Relaxed structures from a DFT study of the aqueous cleavage of the Si-N bond of Si(OH)3-NH2 (a cluster model of silicon nitride) by water (helped by F⁻); 3 further explicit waters

They can include metastable forms and fragments. Learned potentials proposed many of the starting structures.

The reactants' complex (1 F, 13 H, 1 N, 7 O and 1 Si atoms, charge -1, singlet), relaxed in B3LYP-D4 in a continuum of water:
23
pbc="F F F"
O 1.543 3.086 1.454
Si 0.829 1.707 0.894
O 1.863 1.024 -0.168
O -0.603 2.138 0.246
N 0.573 0.62 2.206
O -1.307 -1.327 1.248
F -2.24 0.363 -0.541
O 0.38 -3.027 0.003
O -1.253 -0.343 -2.805
O 1.183 -1.02 -1.72
H 1.694 3.809 0.827
H 1.579 0.247 -0.732
H -1.252 1.433 -0.072
H 0.044 0.977 3.003
H 1.395 0.126 2.556
H -1.735 -0.759 0.554
H -0.638 -0.715 1.646
H -0.297 -2.46 0.465
H -0.129 -3.728 -0.431
H -1.678 -0.042 -1.948
H -1.225 0.445 -3.368
H 0.339 -0.77 -2.171
H 0.936 -1.786 -1.146

The products' complex (1 F, 13 H, 1 N, 7 O and 1 Si atoms, charge -1, singlet), relaxed in B3LYP-D4 in a continuum of water:
23
pbc="F F F"
O 1.592 2.945 0.721
Si 0.925 1.656 -0.054
O 1.939 0.385 0.096
O 0.688 2.074 -1.621
N -0.613 -0.253 2.739
O -2.194 -0.366 -0.858
F 1.382 -1.608 -1.376
O -0.212 -0.157 -2.889
O -0.695 -2.615 -0.194
O -0.523 1.365 0.64
H 2.48 3.224 0.452
H 1.749 -0.427 -0.474
H 0.358 1.335 -2.199
H -1.57 -0.555 2.934
H -0.07 -1.099 2.55
H -0.544 0.76 1.475
H -1.712 0.322 -0.35
H 0.418 -0.765 -2.417
H -1.033 -0.232 -2.354
H -1.759 -1.204 -0.572
H -0.506 -2.662 0.755
H -0.246 0.146 3.607
H 0.144 -2.267 -0.612

An intermediate (1 F, 13 H, 1 N, 7 O and 1 Si atoms, charge -1, singlet), relaxed in B3LYP-D4 in a continuum of water:
23
pbc="F F F"
O 1.522 0.725 1.638
Si 0.262 -0.05 0.857
O -0.655 -1.107 1.752
O -0.032 0.229 -0.697
N -0.901 1.396 1.476
O 1.231 -1.354 -2.302
F 0.54 -3.439 1.549
O -2.573 0.324 -1.465
O 1.526 -1.53 0.442
O 0.191 2.716 -1.595
H 2.369 0.262 1.567
H -0.348 -2.049 1.763
H -0.608 2.301 1.097
H -0.924 1.49 2.496
H -1.867 1.25 1.167
H 1.941 -0.861 -2.741
H 0.701 -0.662 -1.783
H -2.951 -0.548 -1.282
H -1.619 0.256 -1.167
H 1.603 -1.658 -0.533
H 1.197 -2.434 0.864
H 0.103 1.777 -1.254
H -0.709 2.967 -1.85

An intermediate (1 F, 13 H, 1 N, 7 O and 1 Si atoms, charge -1, singlet), relaxed in B3LYP-D4 in a continuum of water:
23
pbc="F F F"
O 1.381 0.856 0.55
Si 0.635 0.32 -0.85
O 1.395 -0.838 -1.812
O -0.39 -0.874 -0.12
N 1.892 1.582 -1.783
O 0.132 0.178 2.964
F -2.117 0.006 1.703
O -3.139 1.022 -0.432
O -0.57 1.286 -1.495
O 0.862 -2.867 1.207
H 0.988 0.53 1.391
H 1.039 -1.727 -1.669
H -1.047 -0.547 0.541
H 1.749 1.588 -2.796
H 2.872 1.337 -1.621
H 0.357 -0.725 3.235
H -0.774 0.102 2.546
H -3.697 0.339 -0.833
H -2.819 0.627 0.43
H 0.394 -2.147 0.705
H -1.486 1.097 -1.19
H 0.576 -3.689 0.784
H 1.765 2.543 -1.457
